Relaxed structures: Sr3V2O5H2

The amount of N in Sr3V2O5H2 was varied, by putting it in place of one O atom (site 1 of 3) in cells of 48, 24 and 12 atoms. In each cell the atoms and the lattice relaxed.

Sr3V2O5H2 (Immm), spin-polarized, not the ground state, relaxed in PBEsol:
{"group": "Immm", "cell": {"a": 3.651, "b": 3.835, "c": 20.508}, "sites": [["H", "4j", 0, 0.5, 0.0953], ["O", "2c", 0, 0, 0.5], ["O", "4i", 0, 0, 0.307], ["O", "4j", 0, 0.5, 0.4044], ["Sr", "2a", 0, 0, 0], ["Sr", "4i", 0, 0, 0.1867], ["V", "4i", 0, 0, 0.404]]}

N substituting for O (site 1 of 3) in Sr3V2O5H2 (Immm), 5% N, spin-polarized, not the ground state, relaxed in r2SCAN:
{"group": "P-1", "cell": {"a": 7.783, "b": 8.285, "c": 10.706, "alpha": 93.75, "beta": 100.47, "gamma": 118.02}, "sites": [["H", "2i", 0.0532, 0.7014, 0.8102], ["H", "2i", 0.1956, 0.7963, 0.1899], ["H", "2i", 0.3026, 0.2017, 0.8073], ["H", "2i", 0.4471, 0.298, 0.1925], ["N", "1c", 0, 0.5, 0], ["O", "1e", 0.5, 0.5, 0], ["O", "2i", 0.0718, 0.0479, 0.1916], ["O", "2i", 0.1043, 0.9017, 0.6137], ["O", "2i", 0.1439, 0.596, 0.3843], ["O", "2i", 0.1816, 0.4521, 0.8081], ["O", "2i", 0.2508, 0.0011, 0], ["O", "2i", 0.3256, 0.5481, 0.1919], ["O", "2i", 0.3548, 0.4033, 0.6128], ["O", "2i", 0.3941, 0.0951, 0.3863], ["O", "2i", 0.4281, 0.9521, 0.8081], ["Sr", "2i", 0.0169, 0.8419, 0.3742], ["Sr", "2i", 0.1293, 0.2477, 0], ["Sr", "2i", 0.2311, 0.6543, 0.6252], ["Sr", "2i", 0.2637, 0.3454, 0.3738], ["Sr", "2i", 0.3816, 0.7521, 0], ["Sr", "2i", 0.4883, 0.1588, 0.6258], ["V", "2i", 0.0673, 0.5449, 0.1798], ["V", "2i", 0.1772, 0.951, 0.8064], ["V", "2i", 0.3224, 0.0478, 0.1936], ["V", "2i", 0.4269, 0.4513, 0.8053]]}

N substituting for O (site 1 of 3) in Sr3V2O5H2 (Immm), 5% N, spin-polarized, not the ground state, relaxed in PBEsol:
{"group": "P-1", "cell": {"a": 7.668, "b": 8.217, "c": 10.579, "alpha": 93.86, "beta": 100.45, "gamma": 117.8}, "sites": [["H", "2i", 0.0523, 0.7005, 0.8078], ["H", "2i", 0.1964, 0.7966, 0.1923], ["H", "2i", 0.3037, 0.2026, 0.8096], ["H", "2i", 0.4467, 0.2977, 0.1904], ["N", "1c", 0, 0.5, 0], ["O", "1e", 0.5, 0.5, 0], ["O", "2i", 0.0716, 0.0479, 0.1907], ["O", "2i", 0.1053, 0.9043, 0.6154], ["O", "2i", 0.1469, 0.5975, 0.3894], ["O", "2i", 0.1754, 0.4517, 0.8095], ["O", "2i", 0.2503, 0.0004, 0], ["O", "2i", 0.3186, 0.5474, 0.1904], ["O", "2i", 0.3572, 0.4044, 0.6179], ["O", "2i", 0.3937, 0.0962, 0.3846], ["O", "2i", 0.4288, 0.9531, 0.8092], ["Sr", "2i", 0.0181, 0.8411, 0.3736], ["Sr", "2i", 0.1249, 0.249, 0], ["Sr", "2i", 0.2297, 0.654, 0.6271], ["Sr", "2i", 0.2623, 0.3462, 0.3734], ["Sr", "2i", 0.3758, 0.751, 0.9999], ["Sr", "2i", 0.4908, 0.16, 0.6264], ["V", "2i", 0.0675, 0.5451, 0.1799], ["V", "2i", 0.1781, 0.9522, 0.8081], ["V", "2i", 0.3219, 0.0478, 0.1919], ["V", "2i", 0.4285, 0.4522, 0.8095]]}

N substituting for O (site 1 of 3) in Sr3V2O5H2 (Immm), 10% N, spin-polarized, not the ground state, relaxed in r2SCAN:
{"group": "C2/m", "cell": {"a": 5.348, "b": 20.645, "c": 5.348, "beta": 93.62}, "sites": [["H", "8j", 0.2494, 0.0952, 0.7493], ["N", "2c", 0, 0, 0.5], ["O", "2b", 0, 0.5, 0], ["O", "4g", 0, 0.3067, 0], ["O", "4h", 0, 0.1918, 0.5], ["O", "8j", 0.2465, 0.4041, 0.7537], ["Sr", "2a", 0, 0, 0], ["Sr", "2d", 0, 0.5, 0.5], ["Sr", "4g", 0, 0.1867, 0], ["Sr", "4h", 0, 0.3124, 0.5], ["V", "4g", 0, 0.4033, 0], ["V", "4h", 0, 0.0908, 0.5]]}

N substituting for O (site 1 of 3) in Sr3V2O5H2 (Immm), 10% N, spin-polarized, not the ground state, relaxed in PBEsol:
{"group": "C2/m", "cell": {"a": 5.298, "b": 20.401, "c": 5.298, "beta": 92.86}, "sites": [["H", "8j", 0.2495, 0.0955, 0.7499], ["N", "2c", 0, 0, 0.5], ["O", "2b", 0, 0.5, 0], ["O", "4g", 0, 0.3076, 0], ["O", "4h", 0, 0.1923, 0.5], ["O", "8j", 0.2485, 0.4044, 0.7513], ["Sr", "2a", 0, 0, 0], ["Sr", "2d", 0, 0.5, 0.5], ["Sr", "4g", 0, 0.1863, 0], ["Sr", "4h", 0, 0.313, 0.5], ["V", "4g", 0, 0.4044, 0], ["V", "4h", 0, 0.0911, 0.5]]}

N substituting for O (site 1 of 3) in Sr3V2O5H2 (Immm), 20% N, spin-polarized, not the ground state, relaxed in r2SCAN:
12
Lattice="-3.6623 0 0 0 3.9352 0 1.8311 -1.9676 -10.2055" pbc="T T T"
N 0.013 -0.009 -10.2
Sr -1.819 1.959 -10.2
H -1.819 -0.009 -8.266
V 0.013 -0.009 -8.334
O 0.013 1.959 -8.244
Sr -1.819 1.959 -6.389
O 0.013 -0.009 -6.289
O -1.819 1.959 -3.906
Sr 0.013 -0.009 -3.805
O -1.819 -0.009 -1.951
V -1.819 1.959 -1.86
H 0.013 1.959 -1.928

N substituting for O (site 1 of 3) in Sr3V2O5H2 (Immm), 20% N, spin-polarized, not the ground state, relaxed in PBEsol:
12
Lattice="-3.6582 0 0 0 3.8526 0 1.8291 -1.9263 -10.1616" pbc="T T T"
N 0.013 -0.009 -10.156
Sr -1.816 1.918 -10.156
V 0.013 -0.009 -8.298
H -1.816 -0.009 -8.24
O 0.013 1.918 -8.204
Sr -1.816 1.918 -6.36
O 0.013 -0.009 -6.255
O -1.816 1.918 -3.896
Sr 0.013 -0.009 -3.79
O -1.816 -0.009 -1.947
V -1.816 1.918 -1.852
H 0.013 1.918 -1.911
